Relaxed structures from a DFT study of Mo(NH2)Cp adsorbed on Mo/N-terminated β-Mo2N(001)

They can include metastable forms and reference structures, such as a clean host or a free molecule. Learned potentials proposed many of the starting structures, and made any amorphous part.

A slab (C5H7Mo73N37), relaxed in rev-vdW-DF2 with the first 72 atoms held:
122
Lattice="12.0037 0 0 -3.0009 9.0027 0 0 0 27.5" pbc="T T F"
Mo 1.511 1.5 6
Mo 7.512 1.5 6
Mo -1.49 4.501 6
Mo 4.511 4.501 6
Mo 1.51 7.502 6
Mo 7.512 7.502 6
N 0.01 0 6.094
N 6.012 0 6.094
N 3.011 3.001 6.094
N 9.013 3.001 6.094
N 0.01 6.002 6.094
N 6.012 6.002 6.094
Mo 4.511 1.5 6.189
Mo 10.513 1.5 6.189
Mo 1.511 4.501 6.189
Mo 7.512 4.501 6.189
Mo -1.49 7.502 6.189
Mo 4.511 7.502 6.189
Mo 3.011 0 7.997
Mo 9.013 0 7.997
Mo 0.01 3.001 7.997
Mo 6.012 3.001 7.997
Mo 3.011 6.002 7.997
Mo 9.013 6.002 7.997
N 1.511 1.5 8.091
N 7.512 1.5 8.091
N -1.49 4.501 8.091
N 4.511 4.501 8.091
N 1.51 7.502 8.091
N 7.512 7.502 8.091
Mo 0.01 0 8.185
Mo 6.012 0 8.185
Mo 3.011 3.001 8.185
Mo 9.013 3.001 8.185
Mo 0.01 6.002 8.185
Mo 6.012 6.002 8.185
Mo 4.511 1.5 9.993
Mo 10.513 1.5 9.993
Mo 1.511 4.501 9.993
Mo 7.512 4.501 9.993
Mo -1.49 7.502 9.993
Mo 4.511 7.502 9.993
N 3.011 0 10.088
N 9.013 0 10.088
N 0.01 3.001 10.088
N 6.012 3.001 10.088
N 3.011 6.002 10.088
N 9.013 6.002 10.088
Mo 1.511 1.5 10.182
Mo 7.512 1.5 10.182
Mo -1.49 4.501 10.182
Mo 4.511 4.501 10.182
Mo 1.51 7.502 10.182
Mo 7.512 7.502 10.182
Mo 0.01 0 11.99
Mo 6.012 0 11.99
Mo 3.011 3.001 11.99
Mo 9.013 3.001 11.99
Mo 0.01 6.002 11.99
Mo 6.012 6.002 11.99
N 4.511 1.5 12.084
N 10.513 1.5 12.084
N 1.511 4.501 12.084
N 7.512 4.501 12.084
N -1.49 7.502 12.084
N 4.511 7.502 12.084
Mo 3.011 0 12.178
Mo 9.013 0 12.178
Mo 0.01 3.001 12.178
Mo 6.012 3.001 12.178
Mo 3.011 6.002 12.178
Mo 9.013 6.002 12.178
N 3.002 3.015 14.047
N 9.022 2.982 14.047
N -2.993 8.998 14.05
N 6.002 0.001 14.061
Mo 1.503 1.508 14.144
Mo -1.483 4.495 14.148
N 0.012 6.003 14.05
N 6.017 5.993 14.06
Mo 7.493 1.493 14.153
Mo 10.567 1.546 14.245
Mo 1.462 4.459 14.24
Mo 4.518 4.515 14.156
Mo 1.519 7.514 14.153
Mo 7.516 7.475 14.152
Mo 4.511 1.508 14.251
Mo 7.51 4.488 14.252
Mo -1.495 7.496 14.252
Mo 4.505 7.494 14.26
Mo 0.075 0.012 16.046
Mo 3.002 0.002 15.981
Mo 9.034 0.011 16.028
Mo 0.012 3.001 15.984
Mo 3.022 2.961 16.038
Mo 6.012 2.994 15.986
Mo 9.013 3.068 16.04
Mo -0.023 6 16.043
Mo 9.018 6.001 15.99
Mo 2.995 5.995 16.054
Mo 5.945 6.057 16.12
Mo 3.077 8.945 16.119
N 1.514 1.522 16.34
N 7.528 1.575 16.275
N -1.472 4.499 16.341
N 4.525 4.462 16.28
N 1.462 7.535 16.273
N 7.601 7.5 16.269
Mo 4.605 7.591 17.878
H 2.357 5.351 17.974
N 9.069 0.049 18.166
C 3.064 6.055 18.505
H 8.799 0.956 18.561
H 6.971 8.777 18.57
H 4.84 4.724 18.915
H 1.734 7.833 18.904
C 4.314 5.653 19.108
C 2.661 7.305 19.106
C 4.681 6.666 20.037
C 3.671 7.674 20.036
H 5.597 6.685 20.624
H 3.688 8.592 20.619

A slab (C5H7Mo73N37), relaxed in rev-vdW-DF2 with the first 72 atoms held:
122
Lattice="12.0037 0 0 -3.0009 9.0027 0 0 0 27.5" pbc="T T F"
Mo 1.511 1.5 6
Mo 7.512 1.5 6
Mo -1.49 4.501 6
Mo 4.511 4.501 6
Mo 1.51 7.502 6
Mo 7.512 7.502 6
N 0.01 0 6.094
N 6.012 0 6.094
N 3.011 3.001 6.094
N 9.013 3.001 6.094
N 0.01 6.002 6.094
N 6.012 6.002 6.094
Mo 4.511 1.5 6.189
Mo 10.513 1.5 6.189
Mo 1.511 4.501 6.189
Mo 7.512 4.501 6.189
Mo -1.49 7.502 6.189
Mo 4.511 7.502 6.189
Mo 3.011 0 7.997
Mo 9.013 0 7.997
Mo 0.01 3.001 7.997
Mo 6.012 3.001 7.997
Mo 3.011 6.002 7.997
Mo 9.013 6.002 7.997
N 1.511 1.5 8.091
N 7.512 1.5 8.091
N -1.49 4.501 8.091
N 4.511 4.501 8.091
N 1.51 7.502 8.091
N 7.512 7.502 8.091
Mo 0.01 0 8.185
Mo 6.012 0 8.185
Mo 3.011 3.001 8.185
Mo 9.013 3.001 8.185
Mo 0.01 6.002 8.185
Mo 6.012 6.002 8.185
Mo 4.511 1.5 9.993
Mo 10.513 1.5 9.993
Mo 1.511 4.501 9.993
Mo 7.512 4.501 9.993
Mo -1.49 7.502 9.993
Mo 4.511 7.502 9.993
N 3.011 0 10.088
N 9.013 0 10.088
N 0.01 3.001 10.088
N 6.012 3.001 10.088
N 3.011 6.002 10.088
N 9.013 6.002 10.088
Mo 1.511 1.5 10.182
Mo 7.512 1.5 10.182
Mo -1.49 4.501 10.182
Mo 4.511 4.501 10.182
Mo 1.51 7.502 10.182
Mo 7.512 7.502 10.182
Mo 0.01 0 11.99
Mo 6.012 0 11.99
Mo 3.011 3.001 11.99
Mo 9.013 3.001 11.99
Mo 0.01 6.002 11.99
Mo 6.012 6.002 11.99
N 4.511 1.5 12.084
N 10.513 1.5 12.084
N 1.511 4.501 12.084
N 7.512 4.501 12.084
N -1.49 7.502 12.084
N 4.511 7.502 12.084
Mo 3.011 0 12.178
Mo 9.013 0 12.178
Mo 0.01 3.001 12.178
Mo 6.012 3.001 12.178
Mo 3.011 6.002 12.178
Mo 9.013 6.002 12.178
N 6.015 5.997 14.042
N 3.016 8.999 14.018
Mo 7.507 1.474 14.145
N 2.999 3.013 14.055
N 9.025 2.987 14.056
Mo 4.503 4.535 14.149
N 0.011 6.004 14.058
Mo 1.532 7.515 14.148
Mo 7.496 7.494 14.144
N -2.991 8.999 14.056
Mo 1.495 1.513 14.159
Mo 4.502 1.516 14.246
Mo 10.549 1.525 14.246
Mo -1.483 4.496 14.164
Mo 1.483 4.479 14.249
Mo 7.524 4.483 14.242
Mo -1.487 7.5 14.262
Mo 4.503 7.503 14.261
Mo 2.98 0.004 15.971
Mo 0.005 3.004 15.99
Mo 3.016 2.965 16.048
Mo 6.009 3.013 15.96
Mo 9.03 3.024 16.05
Mo 9.026 6.001 15.973
Mo 0.044 0.013 16.054
Mo -0.002 5.981 16.055
Mo 6.029 5.984 16.097
Mo 3.084 6.075 16.088
Mo 5.947 8.924 16.095
Mo 3.028 8.982 16.128
N 7.504 1.573 16.267
N 4.492 4.467 16.281
N 1.43 7.526 16.263
N 7.569 7.503 16.264
N 1.498 1.523 16.351
N -1.481 4.496 16.353
Mo 4.466 7.597 17.928
H 6.699 5.364 18.054
N 5.966 0.039 18.262
C 6.004 6.066 18.591
H 6.241 0.929 18.692
H 2.079 8.742 18.68
H 7.326 7.858 18.95
H 4.217 4.752 18.997
C 4.754 5.675 19.194
C 6.402 7.33 19.162
C 4.38 6.705 20.099
C 5.386 7.719 20.079
H 5.367 8.645 20.648
H 3.46 6.733 20.679
